Relaxed structures from a DFT study of an adlayer of SiH on Mo/Si-terminated tetragonal MoSi2(110)

They can include metastable forms and reference structures, such as a clean host or a free molecule. Learned potentials proposed many of the starting structures, and made any amorphous part.

A slab (H14Mo28Si70), relaxed in rev-vdW-DF2 with the first 42 atoms held:
112
Lattice="12.0174 0 0 -6.0044 10.4182 0 0 0 25" pbc="T T F"
Si 10.746 0.245 6
Mo 8.155 0.744 6
Si 5.564 1.243 6
Si 3.021 1.733 6
Mo 0.43 2.232 6
Si 9.857 2.732 6
Si 7.314 3.222 6
Mo 4.723 3.721 6
Si 2.132 4.22 6
Si -0.411 4.71 6
Mo -3.002 5.209 6
Si 6.424 5.708 6
Si 3.881 6.198 6
Mo 1.29 6.697 6
Si -1.301 7.197 6
Si -3.844 7.686 6
Mo 5.583 8.186 6
Si 2.992 8.685 6
Si 0.449 9.175 6
Mo -2.142 9.674 6
Si -4.733 10.173 6
Mo 0 0 8.274
Si 9.426 0.499 8.274
Si 6.884 0.989 8.274
Mo 4.293 1.488 8.274
Si 1.702 1.988 8.274
Si -0.841 2.477 8.274
Mo 8.585 2.977 8.274
Si 5.994 3.476 8.274
Si 3.451 3.966 8.274
Mo 0.86 4.465 8.274
Si -1.731 4.964 8.274
Si 7.744 5.454 8.274
Mo 5.153 5.953 8.274
Si 2.562 6.452 8.274
Si 0.019 6.942 8.274
Mo -2.572 7.441 8.274
Si 6.854 7.941 8.274
Si 4.312 8.431 8.274
Mo 1.721 8.93 8.274
Si -0.871 9.429 8.274
Si -3.413 9.919 8.274
Si 10.751 0.248 10.546
Mo 8.157 0.775 10.53
Si 5.574 1.257 10.515
Si 3.012 1.744 10.519
Mo 0.417 2.21 10.536
Si 7.32 3.228 10.539
Mo 4.734 3.721 10.534
Si 2.136 4.227 10.538
Si -0.421 4.698 10.538
Mo 1.298 6.681 10.544
Si 0.432 9.155 10.536
Si 9.844 2.729 10.559
Mo 9.007 5.182 10.562
Si 6.429 5.72 10.558
Si 3.871 6.196 10.58
Si -1.281 7.197 10.558
Si -3.845 7.688 10.571
Mo 5.591 8.207 10.584
Si 3.008 8.669 10.557
Mo -2.147 9.687 10.553
Si -4.735 10.177 10.572
Si 9.395 0.434 12.719
Mo 4.286 1.532 12.742
Si 1.73 1.974 12.746
Si 3.42 3.962 12.748
Mo 1.683 8.96 12.707
Si -0.849 9.622 12.741
Si 6.879 0.974 12.763
Si -0.844 2.528 12.788
Si 6.025 3.507 12.751
Mo 0.868 4.369 12.755
Si -1.702 4.969 12.823
Si 7.745 5.49 12.802
Mo 5.172 5.906 12.781
Si 0.045 6.703 12.757
Mo -2.532 7.427 12.766
Si -3.421 9.875 12.847
Mo 11.966 0.039 12.919
Si 6.904 8.05 12.905
Si 4.303 8.419 12.874
Mo 8.595 2.963 13.024
Si 2.658 6.6 12.954
Si -0.454 8.151 14.391
Si 2.041 5.385 14.845
Si 6.272 6.916 14.864
Si 3.503 0.651 14.969
Si 10.166 2.284 15.028
Si 5.109 2.549 15.011
Si 0.514 3.142 15.01
Si 2.099 9.819 15.039
Si 4.375 4.836 15.077
Si -3.341 6.775 15.067
Si 1.153 0.84 15.164
Si 7.379 1.696 15.241
Si 8.589 4.449 15.209
Si 4.437 10.326 15.171
H -1.83 10 15.783
H -0.406 8.055 15.878
H 1.312 6.065 15.973
H 5.531 7.625 15.966
H 4.134 1.833 16.141
H 9.805 3.561 16.082
H 7.51 4.139 16.219
H 1.783 9.036 16.297
H 0.55 3.844 16.361
H 4.805 5.385 16.425
H -2.992 7.448 16.376
H 0.866 0.323 16.549
H 7.954 2.078 16.587
H 4.866 9.923 16.554

A slab (H15Mo28Si71), relaxed in rev-vdW-DF2 with the first 42 atoms held:
114
Lattice="12.0174 0 0 -6.0044 10.4182 0 0 0 25" pbc="T T F"
Si 10.746 0.245 6
Mo 8.155 0.744 6
Si 5.564 1.243 6
Si 3.021 1.733 6
Mo 0.43 2.232 6
Si 9.857 2.732 6
Si 7.314 3.222 6
Mo 4.723 3.721 6
Si 2.132 4.22 6
Si -0.411 4.71 6
Mo -3.002 5.209 6
Si 6.424 5.708 6
Si 3.881 6.198 6
Mo 1.29 6.697 6
Si -1.301 7.197 6
Si -3.844 7.686 6
Mo 5.583 8.186 6
Si 2.992 8.685 6
Si 0.449 9.175 6
Mo -2.142 9.674 6
Si -4.733 10.173 6
Mo 0 0 8.274
Si 9.426 0.499 8.274
Si 6.884 0.989 8.274
Mo 4.293 1.488 8.274
Si 1.702 1.988 8.274
Si -0.841 2.477 8.274
Mo 8.585 2.977 8.274
Si 5.994 3.476 8.274
Si 3.451 3.966 8.274
Mo 0.86 4.465 8.274
Si -1.731 4.964 8.274
Si 7.744 5.454 8.274
Mo 5.153 5.953 8.274
Si 2.562 6.452 8.274
Si 0.019 6.942 8.274
Mo -2.572 7.441 8.274
Si 6.854 7.941 8.274
Si 4.312 8.431 8.274
Mo 1.721 8.93 8.274
Si -0.871 9.429 8.274
Si -3.413 9.919 8.274
Mo 8.15 0.749 10.539
Mo 0.437 2.212 10.537
Si 7.319 3.212 10.517
Si 2.109 4.221 10.506
Si -0.413 4.701 10.515
Mo 9.015 5.199 10.546
Si 6.405 5.724 10.504
Mo 1.296 6.711 10.525
Si -1.274 7.199 10.52
Si -3.847 7.694 10.547
Si 3.004 8.687 10.531
Si 10.75 0.263 10.569
Si 5.558 1.237 10.573
Si 3.022 1.723 10.553
Si 9.89 2.721 10.579
Mo 4.722 3.726 10.615
Si 3.879 6.208 10.559
Mo 5.586 8.177 10.551
Si 0.43 9.182 10.553
Mo -2.135 9.69 10.55
Si -4.732 10.173 10.558
Si 3.302 3.998 12.701
Mo 0.849 4.469 12.705
Si -1.652 4.943 12.736
Si 7.654 5.451 12.671
Mo -2.574 7.432 12.703
Si 9.395 0.532 12.809
Si 6.923 0.979 12.813
Si 1.674 1.989 12.803
Mo 8.587 3.03 12.794
Si 6.134 3.457 12.812
Si 2.518 6.469 12.796
Si 0.005 6.941 12.825
Si 6.827 7.986 12.836
Si 4.328 8.45 12.768
Mo 1.722 8.924 12.775
Si -3.39 9.905 12.815
Si -0.903 9.396 12.858
Mo -5.996 10.413 12.857
Mo 4.295 1.488 12.965
Mo 5.131 5.981 12.975
Si -0.844 2.494 13.094
Si 4.649 3.751 14.553
Si -2.987 5.733 14.598
Si 1.223 3.249 15.028
Si 1.524 5.506 15.009
Si 6.746 6.488 15.009
Si -3.442 8.191 14.964
Si 3.037 8.809 14.991
Si 0.599 9.274 15.009
Si 10.581 0.178 15.128
Si 9.689 2.345 15.148
Si 7.43 2.731 15.139
Si 5.771 1.035 15.188
Si 2.844 1.531 15.185
Si 3.677 6.526 15.182
Si -4.699 10.183 15.161
H -0.105 8.213 15.804
H -2.323 5.411 15.895
H 0.532 6.247 15.856
H 0.176 2.801 15.996
H 4.671 3.773 16.042
H 7.226 3.966 16.002
H -1.804 3.362 16.122
H 1.933 9.237 16.16
H -2.707 8.04 16.282
H 6.274 6.388 16.44
H 10.995 0.152 16.577
H 5.252 1.158 16.593
H 3.288 1.796 16.598
H 4.139 6.123 16.556
H -5.054 9.899 16.596

A slab (H15Mo28Si71), relaxed in rev-vdW-DF2 with the first 42 atoms held:
114
Lattice="12.0174 0 0 -6.0044 10.4182 0 0 0 25" pbc="T T F"
Si 10.746 0.245 6
Mo 8.155 0.744 6
Si 5.564 1.243 6
Si 3.021 1.733 6
Mo 0.43 2.232 6
Si 9.857 2.732 6
Si 7.314 3.222 6
Mo 4.723 3.721 6
Si 2.132 4.22 6
Si -0.411 4.71 6
Mo -3.002 5.209 6
Si 6.424 5.708 6
Si 3.881 6.198 6
Mo 1.29 6.697 6
Si -1.301 7.197 6
Si -3.844 7.686 6
Mo 5.583 8.186 6
Si 2.992 8.685 6
Si 0.449 9.175 6
Mo -2.142 9.674 6
Si -4.733 10.173 6
Mo 0 0 8.274
Si 9.426 0.499 8.274
Si 6.884 0.989 8.274
Mo 4.293 1.488 8.274
Si 1.702 1.988 8.274
Si -0.841 2.477 8.274
Mo 8.585 2.977 8.274
Si 5.994 3.476 8.274
Si 3.451 3.966 8.274
Mo 0.86 4.465 8.274
Si -1.731 4.964 8.274
Si 7.744 5.454 8.274
Mo 5.153 5.953 8.274
Si 2.562 6.452 8.274
Si 0.019 6.942 8.274
Mo -2.572 7.441 8.274
Si 6.854 7.941 8.274
Si 4.312 8.431 8.274
Mo 1.721 8.93 8.274
Si -0.871 9.429 8.274
Si -3.413 9.919 8.274
Si 3.022 1.728 10.545
Mo 0.43 2.217 10.52
Si 9.878 2.726 10.541
Si 7.338 3.216 10.511
Si 2.107 4.226 10.511
Si -0.432 4.715 10.541
Mo -3.002 5.224 10.519
Si 6.424 5.713 10.545
Si -3.856 7.685 10.522
Mo 5.575 8.177 10.531
Mo -2.134 9.683 10.53
Si -4.721 10.175 10.522
Si 10.728 0.247 10.572
Mo 8.155 0.727 10.554
Si 5.566 1.233 10.559
Mo 4.723 3.721 10.605
Si 3.879 6.209 10.559
Mo 1.29 6.714 10.554
Si -1.282 7.195 10.572
Si 2.992 8.688 10.581
Si 0.448 9.171 10.581
Mo 8.587 2.979 12.704
Si 6.134 3.449 12.718
Si 3.311 3.992 12.717
Mo 0.858 4.463 12.704
Si 6.831 7.948 12.749
Si -3.39 9.912 12.749
Si 6.892 0.972 12.83
Si 1.671 1.988 12.789
Si -0.846 2.497 12.835
Si -1.726 4.945 12.835
Si 7.774 5.453 12.788
Si 2.553 6.47 12.83
Mo -2.613 7.456 12.767
Si 4.344 8.426 12.822
Si -0.903 9.434 12.822
Mo -5.963 10.404 12.768
Si 9.399 0.546 12.94
Si 0.045 6.897 12.938
Mo 1.72 8.93 12.861
Mo 4.269 1.481 12.962
Mo 5.176 5.961 12.961
Si 4.723 3.722 14.527
Si 10.684 0.018 14.895
Si -1.24 7.426 14.895
Si 7.762 2.06 15.044
Si 1.056 3.174 14.974
Si 8.39 4.268 14.973
Si 1.684 5.382 15.043
Si -3.769 7.875 15.072
Si -4.807 9.986 15.073
Si 5.645 0.961 15.177
Si 2.693 1.404 15.157
Si 6.752 6.038 15.157
Si 3.802 6.482 15.177
Si 3.103 8.735 15.201
Si 0.338 9.126 15.201
H -0.162 2.849 15.788
H -2.41 4.592 15.789
H 10.751 1.1 15.932
H -1.304 6.342 15.93
H 8.617 1.289 16.003
H 4.726 3.723 16.016
H 0.829 6.154 16.002
H -2.896 7.924 16.34
H -5.679 9.938 16.341
H 5.247 1.373 16.569
H 3.194 1.655 16.553
H 6.252 5.786 16.554
H 4.198 6.07 16.57
H 0.675 8.808 16.632
H 2.765 9.055 16.632

A slab (H15Mo28Si71), relaxed in rev-vdW-DF2 with the first 42 atoms held:
114
Lattice="12.0174 0 0 -6.0044 10.4182 0 0 0 25" pbc="T T F"
Si 10.746 0.245 6
Mo 8.155 0.744 6
Si 5.564 1.243 6
Si 3.021 1.733 6
Mo 0.43 2.232 6
Si 9.857 2.732 6
Si 7.314 3.222 6
Mo 4.723 3.721 6
Si 2.132 4.22 6
Si -0.411 4.71 6
Mo -3.002 5.209 6
Si 6.424 5.708 6
Si 3.881 6.198 6
Mo 1.29 6.697 6
Si -1.301 7.197 6
Si -3.844 7.686 6
Mo 5.583 8.186 6
Si 2.992 8.685 6
Si 0.449 9.175 6
Mo -2.142 9.674 6
Si -4.733 10.173 6
Mo 0 0 8.274
Si 9.426 0.499 8.274
Si 6.884 0.989 8.274
Mo 4.293 1.488 8.274
Si 1.702 1.988 8.274
Si -0.841 2.477 8.274
Mo 8.585 2.977 8.274
Si 5.994 3.476 8.274
Si 3.451 3.966 8.274
Mo 0.86 4.465 8.274
Si -1.731 4.964 8.274
Si 7.744 5.454 8.274
Mo 5.153 5.953 8.274
Si 2.562 6.452 8.274
Si 0.019 6.942 8.274
Mo -2.572 7.441 8.274
Si 6.854 7.941 8.274
Si 4.312 8.431 8.274
Mo 1.721 8.93 8.274
Si -0.871 9.429 8.274
Si -3.413 9.919 8.274
Si 10.745 0.254 10.521
Mo 8.149 0.727 10.507
Si 5.558 1.252 10.54
Mo 0.428 2.2 10.543
Si 9.883 2.743 10.514
Si 7.295 3.244 10.547
Si 2.145 4.216 10.548
Si -0.423 4.708 10.53
Mo -3.007 5.218 10.543
Mo 1.294 6.714 10.528
Si -1.289 7.187 10.53
Si 2.998 8.676 10.532
Si 0.436 9.168 10.533
Si -4.753 10.169 10.528
Si 3.03 1.742 10.566
Mo 4.723 3.723 10.602
Si 6.412 5.707 10.582
Si 3.891 6.192 10.567
Si -3.851 7.673 10.564
Mo 5.58 8.188 10.575
Mo -2.141 9.693 10.565
Si 9.424 0.532 12.697
Si 6.894 1.01 12.706
Mo 8.597 2.983 12.682
Mo 0.86 4.443 12.679
Mo -2.559 7.441 12.737
Si -3.482 9.945 12.711
Si 1.675 2.016 12.808
Si -0.869 2.512 12.829
Si -1.689 4.957 12.808
Si 7.778 5.478 12.846
Si 2.514 6.426 12.771
Si 0.005 6.904 12.826
Si 4.303 8.444 12.774
Mo 1.718 8.929 12.802
Si -0.865 9.405 12.803
Mo 11.965 0.012 12.9
Mo 4.325 1.48 12.939
Si 3.45 3.94 12.884
Si 6.828 7.97 12.902
Si 6.002 3.429 12.977
Mo 5.106 5.984 13.004
Si 8.332 1.582 14.8
Si -2.68 9.092 14.753
Si 8.259 4.038 14.944
Si 1.101 3.28 15.026
Si 1.328 5.534 14.963
Si 3.007 8.687 15.044
Si 10.395 0.158 15.075
Si 5.934 1.036 15.116
Si -3.46 6.911 15.068
Si 0.608 9.222 15.069
Si -4.674 10.374 15.101
Si 2.895 1.765 15.183
Si 5.928 4.568 15.197
Si 3.506 6.402 15.21
Si 6.247 6.855 15.239
H -0.137 2.78 15.733
H -2.588 4.633 15.692
H 0.284 6.266 15.75
H -0.081 8.136 15.827
H -1.802 9.547 15.874
H 8.273 2.742 16.045
H 4.904 3.891 16.063
H 5.592 7.902 16.095
H 1.919 9.142 16.215
H 10.835 0.665 16.424
H -2.775 6.741 16.401
H -5.168 9.899 16.446
H 5.673 1.59 16.492
H 3.453 1.901 16.573
H 3.961 6.029 16.597

A slab (H15Mo28Si71), relaxed in rev-vdW-DF2 with the first 42 atoms held:
114
Lattice="12.0174 0 0 -6.0044 10.4182 0 0 0 25" pbc="T T F"
Si 10.746 0.245 6
Mo 8.155 0.744 6
Si 5.564 1.243 6
Si 3.021 1.733 6
Mo 0.43 2.232 6
Si 9.857 2.732 6
Si 7.314 3.222 6
Mo 4.723 3.721 6
Si 2.132 4.22 6
Si -0.411 4.71 6
Mo -3.002 5.209 6
Si 6.424 5.708 6
Si 3.881 6.198 6
Mo 1.29 6.697 6
Si -1.301 7.197 6
Si -3.844 7.686 6
Mo 5.583 8.186 6
Si 2.992 8.685 6
Si 0.449 9.175 6
Mo -2.142 9.674 6
Si -4.733 10.173 6
Mo 0 0 8.274
Si 9.426 0.499 8.274
Si 6.884 0.989 8.274
Mo 4.293 1.488 8.274
Si 1.702 1.988 8.274
Si -0.841 2.477 8.274
Mo 8.585 2.977 8.274
Si 5.994 3.476 8.274
Si 3.451 3.966 8.274
Mo 0.86 4.465 8.274
Si -1.731 4.964 8.274
Si 7.744 5.454 8.274
Mo 5.153 5.953 8.274
Si 2.562 6.452 8.274
Si 0.019 6.942 8.274
Mo -2.572 7.441 8.274
Si 6.854 7.941 8.274
Si 4.312 8.431 8.274
Mo 1.721 8.93 8.274
Si -0.871 9.429 8.274
Si -3.413 9.919 8.274
Si 10.743 0.247 10.546
Si 3.017 1.73 10.535
Mo 0.426 2.22 10.535
Si 9.88 2.728 10.529
Si 7.332 3.216 10.493
Si 2.102 4.228 10.509
Si -0.43 4.716 10.543
Mo -2.995 5.228 10.517
Si 6.432 5.712 10.546
Si -1.279 7.192 10.543
Si -3.856 7.688 10.529
Mo -2.142 9.679 10.536
Mo 8.142 0.716 10.555
Si 5.575 1.228 10.586
Mo 4.728 3.721 10.603
Si 3.89 6.202 10.559
Mo 1.302 6.709 10.55
Mo 5.579 8.183 10.555
Si 2.995 8.681 10.582
Si 0.455 9.172 10.572
Si -4.734 10.178 10.552
Mo 8.605 2.967 12.657
Si 6.152 3.432 12.736
Si 3.312 3.994 12.692
Mo 0.863 4.47 12.732
Mo 0 0.009 12.85
Si 9.424 0.503 12.819
Si 1.668 1.99 12.8
Si -0.841 2.499 12.829
Si 7.796 5.436 12.776
Si 2.555 6.466 12.833
Si 0.024 6.914 12.845
Mo -2.57 7.456 12.766
Si 6.819 7.959 12.784
Si 4.345 8.415 12.848
Si -0.906 9.429 12.785
Si -3.394 9.918 12.773
Si 6.933 1.004 12.923
Mo 4.261 1.515 12.901
Si -1.725 4.945 12.868
Mo 1.724 8.9 12.883
Mo 5.209 5.938 12.971
Si 4.7 3.765 14.515
Si 5.625 0.786 14.949
Si 8.924 1.839 14.969
Si 1.199 3.202 15.03
Si 8.604 4.157 14.958
Si 1.728 5.44 15.047
Si -1.409 7.469 15.015
Si -3.82 7.85 14.967
Si 10.662 0.196 15.129
Si 2.849 1.404 15.124
Si 6.879 5.882 15.183
Si 3.879 6.541 15.157
Si 3.143 8.79 15.236
Si 0.341 9.01 15.195
Si -4.693 10.021 15.154
H -2.081 4.741 15.358
H 7.808 1.216 15.764
H 0.005 2.79 15.846
H -1.282 6.28 15.914
H 0.865 6.267 15.949
H 4.76 3.713 16.001
H 5.737 1.709 16.136
H -2.649 8.021 16.125
H 11.047 0.579 16.531
H 3.511 1.573 16.477
H 4.309 6.126 16.54
H 6.342 5.645 16.566
H -5.159 9.934 16.583
H 0.641 8.881 16.661
H 2.718 8.899 16.675

A slab (H16Mo28Si72), relaxed in rev-vdW-DF2 with the first 42 atoms held:
116
Lattice="12.0174 0 0 -6.0044 10.4182 0 0 0 25" pbc="T T F"
Si 10.746 0.245 6
Mo 8.155 0.744 6
Si 5.564 1.243 6
Si 3.021 1.733 6
Mo 0.43 2.232 6
Si 9.857 2.732 6
Si 7.314 3.222 6
Mo 4.723 3.721 6
Si 2.132 4.22 6
Si -0.411 4.71 6
Mo -3.002 5.209 6
Si 6.424 5.708 6
Si 3.881 6.198 6
Mo 1.29 6.697 6
Si -1.301 7.197 6
Si -3.844 7.686 6
Mo 5.583 8.186 6
Si 2.992 8.685 6
Si 0.449 9.175 6
Mo -2.142 9.674 6
Si -4.733 10.173 6
Mo 0 0 8.274
Si 9.426 0.499 8.274
Si 6.884 0.989 8.274
Mo 4.293 1.488 8.274
Si 1.702 1.988 8.274
Si -0.841 2.477 8.274
Mo 8.585 2.977 8.274
Si 5.994 3.476 8.274
Si 3.451 3.966 8.274
Mo 0.86 4.465 8.274
Si -1.731 4.964 8.274
Si 7.744 5.454 8.274
Mo 5.153 5.953 8.274
Si 2.562 6.452 8.274
Si 0.019 6.942 8.274
Mo -2.572 7.441 8.274
Si 6.854 7.941 8.274
Si 4.312 8.431 8.274
Mo 1.721 8.93 8.274
Si -0.871 9.429 8.274
Si -3.413 9.919 8.274
Mo 8.159 0.753 10.543
Si 3.025 1.722 10.541
Mo 0.443 2.212 10.531
Si 7.329 3.211 10.511
Si 2.111 4.219 10.505
Si -0.401 4.697 10.513
Si 6.389 5.722 10.471
Si 3.867 6.214 10.545
Si -3.851 7.699 10.537
Mo 5.582 8.178 10.538
Mo -2.136 9.672 10.55
Si -4.727 10.174 10.548
Si 10.752 0.257 10.573
Si 5.567 1.231 10.559
Si 9.897 2.717 10.582
Mo 4.727 3.722 10.602
Mo -2.995 5.215 10.55
Mo 1.289 6.711 10.552
Si -1.281 7.197 10.578
Si 2.998 8.694 10.559
Si 0.451 9.171 10.569
Si 7.601 5.479 12.589
Si 3.317 3.996 12.681
Mo 0.867 4.453 12.717
Si -1.618 4.924 12.712
Si 9.407 0.518 12.818
Si 6.929 0.976 12.807
Si 1.691 1.981 12.787
Mo 8.6 3.056 12.814
Si 6.137 3.437 12.788
Si 2.546 6.478 12.802
Mo -2.609 7.402 12.832
Si 6.81 7.967 12.793
Si 4.327 8.451 12.806
Mo 1.737 8.952 12.819
Si -0.883 9.441 12.805
Si -3.383 9.907 12.791
Mo -5.976 10.4 12.824
Mo 4.307 1.489 12.932
Mo 5.135 5.967 12.91
Si 0.054 6.892 12.967
Si -0.824 2.473 13.108
Si 4.665 3.729 14.53
Si 8.857 5.27 14.537
Si -1.084 7.56 14.914
Si 1.245 3.205 15.01
Si 1.698 5.442 15.024
Si 6.671 6.243 15.01
Si 10.659 0.09 15.093
Si 2.867 1.475 15.14
Si 9.73 2.235 15.138
Si 7.464 2.611 15.14
Si 3.811 6.532 15.14
Si -3.751 8.044 15.084
Si 5.721 1.017 15.179
Si 3.086 8.771 15.201
Si 0.471 9.245 15.202
Si -4.703 10.162 15.211
H -2.573 5.134 15.896
H 0.222 2.833 16.035
H 4.699 3.77 16.017
H 0.837 6.143 16.03
H 7.278 3.751 16.115
H -1.197 6.677 16.122
H -1.789 3.201 16.179
H 6.303 5.846 16.416
H -3.104 7.777 16.433
H 4.233 6.111 16.525
H 11.024 0.215 16.551
H 5.264 1.299 16.584
H 3.283 1.755 16.558
H 0.684 8.942 16.661
H 2.788 8.91 16.67
H -5 10.119 16.686

A slab (H16Mo28Si72), relaxed in rev-vdW-DF2 with the first 42 atoms held:
116
Lattice="12.0174 0 0 -6.0044 10.4182 0 0 0 25" pbc="T T F"
Si 10.746 0.245 6
Mo 8.155 0.744 6
Si 5.564 1.243 6
Si 3.021 1.733 6
Mo 0.43 2.232 6
Si 9.857 2.732 6
Si 7.314 3.222 6
Mo 4.723 3.721 6
Si 2.132 4.22 6
Si -0.411 4.71 6
Mo -3.002 5.209 6
Si 6.424 5.708 6
Si 3.881 6.198 6
Mo 1.29 6.697 6
Si -1.301 7.197 6
Si -3.844 7.686 6
Mo 5.583 8.186 6
Si 2.992 8.685 6
Si 0.449 9.175 6
Mo -2.142 9.674 6
Si -4.733 10.173 6
Mo 0 0 8.274
Si 9.426 0.499 8.274
Si 6.884 0.989 8.274
Mo 4.293 1.488 8.274
Si 1.702 1.988 8.274
Si -0.841 2.477 8.274
Mo 8.585 2.977 8.274
Si 5.994 3.476 8.274
Si 3.451 3.966 8.274
Mo 0.86 4.465 8.274
Si -1.731 4.964 8.274
Si 7.744 5.454 8.274
Mo 5.153 5.953 8.274
Si 2.562 6.452 8.274
Si 0.019 6.942 8.274
Mo -2.572 7.441 8.274
Si 6.854 7.941 8.274
Si 4.312 8.431 8.274
Mo 1.721 8.93 8.274
Si -0.871 9.429 8.274
Si -3.413 9.919 8.274
Si 10.773 0.228 10.53
Si 5.582 1.248 10.53
Si 3.031 1.747 10.519
Si 7.31 3.226 10.535
Mo 4.728 3.728 10.525
Si 2.125 4.247 10.54
Si -0.407 4.709 10.539
Mo 9.005 5.203 10.54
Si 6.413 5.714 10.531
Mo 1.275 6.699 10.51
Si -1.299 7.192 10.542
Si -3.851 7.682 10.538
Si 2.972 8.658 10.548
Si 0.438 9.178 10.546
Si -4.73 10.174 10.543
Mo 8.165 0.75 10.566
Mo 0.432 2.218 10.557
Si 9.876 2.729 10.56
Si 3.853 6.205 10.599
Mo 5.582 8.2 10.578
Mo -2.141 9.674 10.564
Si 9.515 0.55 12.701
Mo 4.299 1.553 12.736
Si 1.764 2.025 12.7
Si 3.411 4.051 12.733
Si -1.704 4.944 12.728
Si 6.855 1.014 12.806
Mo 8.595 2.942 12.817
Si 6.026 3.445 12.783
Mo 0.851 4.484 12.803
Si 7.715 5.441 12.757
Mo 5.176 5.944 12.79
Si 0.044 6.932 12.754
Mo -2.542 7.398 12.807
Si 6.872 7.906 12.812
Si 4.223 8.374 12.823
Mo 1.665 8.963 12.778
Si -0.862 9.42 12.834
Si -3.439 9.839 12.775
Mo 0.075 0.015 12.944
Si -0.801 2.481 12.99
Si 2.503 6.399 13.292
Si 3.924 0.199 14.756
Si 2.344 10.388 14.756
Si 4.022 2.782 15.035
Si 10.032 3.175 14.989
Si 5.416 4.651 15.033
Si -3.511 6.15 14.977
Si 4.708 7.235 14.965
Si 4.602 9.735 14.965
Si -4.336 10.012 15.049
Si 0.458 1.549 15.146
Si 1.768 3.481 15.074
Si 7.669 3.912 15.063
Si -1.283 7.189 15.098
Si -0.476 4.957 15.162
Si 0.906 8.303 15.21
Si 2.565 6.795 15.709
H 7.751 0.884 15.777
H 7.616 6.96 15.874
H 5.793 7.647 15.91
H -1.321 10.08 15.925
H -4.49 8.839 15.953
H 9.777 2.311 16.197
H 0.576 9.264 16.334
H -0.281 1.358 16.443
H 4.154 2.051 16.372
H 7.647 3.221 16.414
H 5.393 5.3 16.41
H -1.815 7.69 16.431
H 5.089 9.789 16.392
H 1.75 3.947 16.5
H -0.117 4.883 16.626
H 2.516 5.81 16.834

A slab (H17Mo28Si73), relaxed in rev-vdW-DF2 with the first 42 atoms held:
118
Lattice="12.0174 0 0 -6.0044 10.4182 0 0 0 25" pbc="T T F"
Si 10.746 0.245 6
Mo 8.155 0.744 6
Si 5.564 1.243 6
Si 3.021 1.733 6
Mo 0.43 2.232 6
Si 9.857 2.732 6
Si 7.314 3.222 6
Mo 4.723 3.721 6
Si 2.132 4.22 6
Si -0.411 4.71 6
Mo -3.002 5.209 6
Si 6.424 5.708 6
Si 3.881 6.198 6
Mo 1.29 6.697 6
Si -1.301 7.197 6
Si -3.844 7.686 6
Mo 5.583 8.186 6
Si 2.992 8.685 6
Si 0.449 9.175 6
Mo -2.142 9.674 6
Si -4.733 10.173 6
Mo 0 0 8.274
Si 9.426 0.499 8.274
Si 6.884 0.989 8.274
Mo 4.293 1.488 8.274
Si 1.702 1.988 8.274
Si -0.841 2.477 8.274
Mo 8.585 2.977 8.274
Si 5.994 3.476 8.274
Si 3.451 3.966 8.274
Mo 0.86 4.465 8.274
Si -1.731 4.964 8.274
Si 7.744 5.454 8.274
Mo 5.153 5.953 8.274
Si 2.562 6.452 8.274
Si 0.019 6.942 8.274
Mo -2.572 7.441 8.274
Si 6.854 7.941 8.274
Si 4.312 8.431 8.274
Mo 1.721 8.93 8.274
Si -0.871 9.429 8.274
Si -3.413 9.919 8.274
Si 10.739 0.261 10.525
Mo 0.447 2.233 10.537
Si 9.877 2.737 10.535
Si 7.326 3.207 10.525
Si 2.135 4.212 10.5
Si -0.448 4.713 10.543
Si 6.424 5.714 10.549
Mo 1.298 6.707 10.547
Si -1.316 7.192 10.515
Si -3.866 7.686 10.535
Si -4.724 10.178 10.531
Mo 8.153 0.718 10.574
Si 5.562 1.239 10.554
Si 3.02 1.724 10.566
Mo 4.728 3.726 10.575
Mo 8.994 5.215 10.561
Si 3.889 6.199 10.572
Mo 5.559 8.162 10.568
Si 2.971 8.678 10.564
Si 0.45 9.164 10.554
Mo -2.133 9.698 10.566
Mo 8.598 2.965 12.734
Si 6.047 3.487 12.706
Mo 0.857 4.46 12.698
Si -0.042 6.876 12.695
Mo -2.609 7.446 12.734
Mo 6.005 10.414 12.726
Si 9.513 0.498 12.81
Si 6.873 0.986 12.84
Si 1.696 2.077 12.832
Si -0.824 2.505 12.77
Si 3.391 3.982 12.754
Si 2.536 6.403 12.808
Si 6.872 7.98 12.784
Si 4.287 8.457 12.776
Si -0.867 9.459 12.768
Si -3.473 9.879 12.791
Si 7.766 5.418 12.851
Mo 4.296 1.538 12.957
Si -1.721 4.928 12.984
Mo 1.672 8.829 13.022
Mo 5.15 5.957 13.068
Si 1.06 1.053 14.848
Si 9.112 1.571 14.913
Si -0.508 5.186 14.93
Si 7.424 0.006 15.037
Si 5.886 1.997 15.021
Si 7.831 3.689 15.005
Si 1.904 4.709 15.005
Si -3.484 6.702 14.999
Si -1.898 8.542 14.955
Si 5.443 9.458 15.038
Si 3.293 0.284 15.125
Si 3.716 3.113 15.082
Si 0.207 7.528 15.151
Si 3.208 8.619 15.184
Si 5.621 4.561 15.262
Si 3.569 6.334 15.255
Si 6.29 7.288 15.259
H 10.306 1.792 15.789
H 0.381 1.924 15.867
H -2.785 5.732 15.912
H -0.794 4.284 16.105
H -2.857 7.902 16.116
H 0.548 10.058 16.209
H 3.263 2.561 16.405
H 8.413 3.729 16.398
H 1.508 4.316 16.415
H 0.967 7.643 16.45
H 5.698 10.165 16.37
H 3.74 0.617 16.522
H 5.594 1.785 16.492
H 2.723 9.104 16.545
H 5.824 4.788 16.736
H 3.961 5.939 16.659
H 5.952 6.922 16.68
